Relaxed structures: Fm-3m YH2(111) on Fm-3m Cu(110)

4 cells of YH2(111) on 5 of Cu(110), with [10-1] along [001]; the film is strained by −0.8% and −2.8% in the plane and +0.7% along its normal. The learned potential PET-MAD placed the film on the substrate, for up to three pairs of terminations. DFT then relaxed up to 6 Å on each side of the interface, with the rest of the substrate held and the rest of the film rigid, and the same atoms of each slab alone.

The interface (50 Cu, 32 H and 16 Y atoms), relaxed in r2SCAN+rVV10:
98
Lattice="0 3.5694 0 -12.6197 0 0 0 0 38.4" pbc="T T F"
Cu -11.354 1.783 7.457
Cu -8.83 1.783 7.457
Cu -6.306 1.783 7.457
Cu -3.782 1.783 7.457
Cu -1.258 1.783 7.457
Cu -12.616 3.568 8.592
Cu -10.092 3.568 8.592
Cu -7.568 3.568 8.592
Cu -5.044 3.568 8.592
Cu -2.52 3.568 8.592
Cu -11.353 1.785 9.89
Cu -8.829 1.785 9.89
Cu -6.305 1.785 9.89
Cu -3.781 1.785 9.89
Cu -1.257 1.785 9.89
Cu -12.618 0 11.125
Cu -10.094 0 11.125
Cu -7.57 0 11.125
Cu -5.046 0 11.125
Cu -2.523 0 11.125
Cu -11.358 1.785 12.363
Cu -8.834 1.785 12.363
Cu -6.31 1.785 12.363
Cu -3.786 1.785 12.363
Cu -1.262 1.785 12.363
Cu -12.606 0.002 13.613
Cu -7.577 0.001 13.639
Cu -5.069 0.002 13.636
Cu -2.527 0.001 13.575
Cu -10.086 0.001 13.655
Cu -3.809 1.787 14.85
Cu -1.252 1.788 14.847
Cu -11.343 1.787 14.895
Cu -8.834 1.787 14.931
Cu -6.328 1.787 14.919
Cu -2.537 0.005 15.996
Cu -12.609 0.004 16.102
Cu -10.085 0.005 16.2
Cu -7.591 0.003 16.172
Cu -5.062 0.002 16.16
Cu -1.27 1.788 17.34
Cu -11.394 1.793 17.431
Cu -3.795 1.79 17.379
Cu -6.28 1.788 17.469
Cu -8.857 1.79 17.558
Cu -2.518 3.566 18.364
Cu -7.474 0 18.628
Cu -0.13 0.014 18.57
Cu -10.225 0.007 18.688
Cu -4.958 0.018 18.688
H -10.732 0.06 20.304
H -4.576 0.064 20.352
Y -11.926 1.846 20.815
H -7.745 1.873 20.756
Y -5.693 1.849 20.91
H -1.392 1.863 20.92
Y -2.444 0.081 21.005
Y -8.737 0.088 21.118
H -6.642 0.07 21.829
H -0.299 0.068 21.755
H -9.892 1.865 21.819
H -3.581 1.862 21.773
H -2.456 0.074 23.23
H -11.944 1.857 23.166
H -5.632 1.858 23.202
H -8.782 0.075 23.308
Y -6.671 0.074 24.047
Y -0.349 0.073 24.024
Y -9.87 1.859 24.049
Y -3.555 1.858 24.032
H -10.916 0.075 24.795
H -4.596 0.074 24.794
H -7.763 1.859 24.795
H -1.447 1.858 24.767
H -6.7 0.074 26.263
H -0.39 0.074 26.263
H -9.855 1.859 26.263
H -3.545 1.859 26.263
Y -10.92 0.074 27.029
Y -4.611 0.074 27.029
Y -7.765 1.859 27.029
Y -1.456 1.859 27.029
H -8.829 0.075 27.825
H -2.52 0.075 27.825
H -11.984 1.86 27.825
H -5.675 1.86 27.825
H -10.928 0.073 29.31
H -4.618 0.073 29.31
H -7.773 1.858 29.31
H -1.463 1.858 29.31
Y -8.835 0.074 30.017
Y -2.525 0.074 30.017
Y -11.99 1.858 30.017
Y -5.68 1.858 30.017
H -6.744 0.077 30.968
H -0.434 0.077 30.968
H -9.899 1.862 30.968
H -3.589 1.862 30.968

The strained slab of Fm-3m YH2(111) alone (32 H and 16 Y atoms), relaxed in r2SCAN+rVV10:
48
Lattice="0 3.5694 0 -12.6197 0 0 0 0 24" pbc="T T F"
H -10.861 0.083 6.596
H -4.551 0.083 6.596
H -7.706 1.868 6.596
H -1.397 1.868 6.596
Y -8.766 0.083 7.567
Y -2.456 0.083 7.567
Y -11.921 1.868 7.567
Y -5.611 1.868 7.567
H -6.68 0.083 8.22
H -0.37 0.083 8.22
H -9.835 1.868 8.22
H -3.525 1.868 8.22
H -8.784 0.082 9.726
H -2.475 0.082 9.726
H -11.939 1.866 9.726
H -5.63 1.866 9.726
Y -6.697 0.081 10.496
Y -0.387 0.081 10.496
Y -9.852 1.866 10.496
Y -3.542 1.866 10.496
H -10.915 0.081 11.282
H -4.605 0.081 11.282
H -7.76 1.866 11.282
H -1.45 1.866 11.282
H -6.702 0.079 12.737
H -0.392 0.079 12.737
H -9.857 1.864 12.737
H -3.547 1.864 12.737
Y -10.923 0.079 13.503
Y -4.613 0.079 13.503
Y -7.768 1.864 13.503
Y -1.458 1.864 13.503
H -8.832 0.08 14.299
H -2.522 0.08 14.299
H -11.987 1.864 14.299
H -5.677 1.864 14.299
H -10.93 0.078 15.784
H -4.62 0.078 15.784
H -7.775 1.862 15.784
H -1.466 1.862 15.784
Y -8.837 0.078 16.491
Y -2.527 0.078 16.491
Y -11.992 1.863 16.491
Y -5.682 1.863 16.491
H -6.746 0.082 17.442
H -0.436 0.082 17.442
H -9.901 1.867 17.442
H -3.591 1.867 17.442
